Relaxed crystal structures

Sr2MnReO6 (P21/c), relaxed in r2SCAN:
{"group": "P2_1/c", "cell": {"a": 5.638, "b": 5.625, "c": 9.742, "beta": 125.06}, "sites": [["Sr", "4e", 0.2533, 0.0238, 0.7506], ["Mn", "2a", 0, 0, 0], ["Re", "2d", 0.5, 0, 0.5], ["O", "4e", 0.206, 0.0077, 0.2619], ["O", "4e", 0.2622, 0.706, 0.0271], ["O", "4e", 0.3224, 0.2302, 0.0302]]}

LiMn2ReO6 (R3), relaxed in r2SCAN:
{"group": "R3", "cell": {"a": 5.118, "c": 13.716}, "sites": [["Re", "3a", 0, 0, 0.16], ["Mn", "3a", 0, 0, 0.3668], ["Mn", "3a", 0, 0, 0.6527], ["Li", "3a", 0, 0, 0.8729], ["O", "9b", 0.2817, -0.0152, 0.2513], ["O", "9b", 0.3267, 0.298, 0.0892]]}

LiMn2ReO6 (R3), relaxed in PBE+U:
{"group": "R3", "cell": {"a": 5.263, "c": 14.129}, "sites": [["Re", "3a", 0, 0, 0.16], ["Mn", "3a", 0, 0, 0.3672], ["Mn", "3a", 0, 0, 0.6487], ["Li", "3a", 0, 0, 0.873], ["O", "9b", 0.2805, -0.0107, 0.2457], ["O", "9b", 0.3132, 0.2849, 0.0898]]}

Na2MnReO6 (P-1), relaxed in r2SCAN:
{"group": "P-1", "cell": {"a": 5.268, "b": 5.331, "c": 9.159, "alpha": 74.72, "beta": 73.98, "gamma": 60.47}, "sites": [["Na", "2i", 0.1304, 0.1231, 0.6193], ["Na", "2i", 0.3644, 0.3929, 0.8681], ["Mn", "1a", 0, 0, 0], ["Mn", "1h", 0.5, 0.5, 0.5], ["Re", "2i", 0.2532, 0.2418, 0.2503], ["O", "2i", 0.1242, 0.5691, 0.1082], ["O", "2i", 0.1421, 0.6502, 0.6443], ["O", "2i", 0.2137, 0.0361, 0.1275], ["O", "2i", 0.2984, 0.4341, 0.3817], ["O", "2i", 0.3536, 0.8641, 0.843], ["O", "2i", 0.3873, 0.8861, 0.3933]]}

Ba2MnReO6 (R-3m), relaxed in r2SCAN+U:
{"group": "R-3m", "cell": {"a": 5.823, "c": 28.492}, "sites": [["Ba", "6c", 0, 0, 0.1305], ["Ba", "6c", 0, 0, 0.2866], ["Mn", "3a", 0, 0, 0], ["Mn", "3b", 0, 0, 0.5], ["Re", "6c", 0, 0, 0.4114], ["O", "18h", 0.4845, 0.5155, 0.1252], ["O", "18h", 0.4922, 0.5078, 0.2906]]}

Sr2MnReO6 (C2/m), relaxed in r2SCAN:
{"group": "C2/m", "cell": {"a": 9.717, "b": 5.599, "c": 9.753, "beta": 107.71}, "sites": [["Sr", "4i", 0.13, 0, 0.4032], ["Sr", "4i", 0.2958, 0, 0.8549], ["Mn", "2a", 0, 0, 0], ["Mn", "2d", 0, 0.5, 0.5], ["Re", "4i", 0.3902, 0, 0.2289], ["O", "4i", 0.1808, 0, 0.1664], ["O", "4i", 0.4023, 0, 0.6443], ["O", "8j", 0.0888, 0.2611, 0.901], ["O", "8j", 0.1228, 0.2625, 0.6168]]}

MnReO4 (P-1), relaxed in r2SCAN:
{"group": "P-1", "cell": {"a": 4.693, "b": 5.586, "c": 5.109, "alpha": 91.91, "beta": 92.93, "gamma": 90.37}, "sites": [["Mn", "2i", 0.5029, 0.6659, 0.2474], ["Re", "2i", -0.0167, 0.1642, 0.2577], ["O", "2i", 0.1999, 0.1118, 0.9222], ["O", "2i", 0.7761, 0.1156, 0.5598], ["O", "2i", 0.2617, 0.3595, 0.3914], ["O", "2i", 0.7343, 0.376, 0.1011]]}

MnReO4 (Cm), relaxed in r2SCAN:
{"group": "Cm", "cell": {"a": 10.168, "b": 5.592, "c": 4.588, "beta": 91.79}, "sites": [["Mn", "2a", 0.667, 0, 0.48], ["Mn", "2a", 0.146, 0, -0.0081], ["Re", "4b", 0.4047, 0.2233, -0.0153], ["O", "2a", 0.3034, 0, 0.2365], ["O", "2a", 0.8372, 0, 0.2115], ["O", "4b", 0.0661, 0.2544, 0.2078], ["O", "2a", -0.0128, 0, 0.769], ["O", "2a", 0.4863, 0, 0.7172], ["O", "4b", 0.2446, 0.2369, 0.766]]}

Ra2MnReO6 (R-3m), relaxed in r2SCAN:
{"group": "R-3m", "cell": {"a": 5.922, "c": 28.693}, "sites": [["Ra", "6c", 0, 0, 0.1295], ["Ra", "6c", 0, 0, 0.2869], ["Mn", "3a", 0, 0, 0], ["Mn", "3b", 0, 0, 0.5], ["Re", "6c", 0, 0, 0.4112], ["O", "18h", 0.4805, 0.5195, 0.125], ["O", "18h", 0.4913, 0.5087, 0.2907]]}
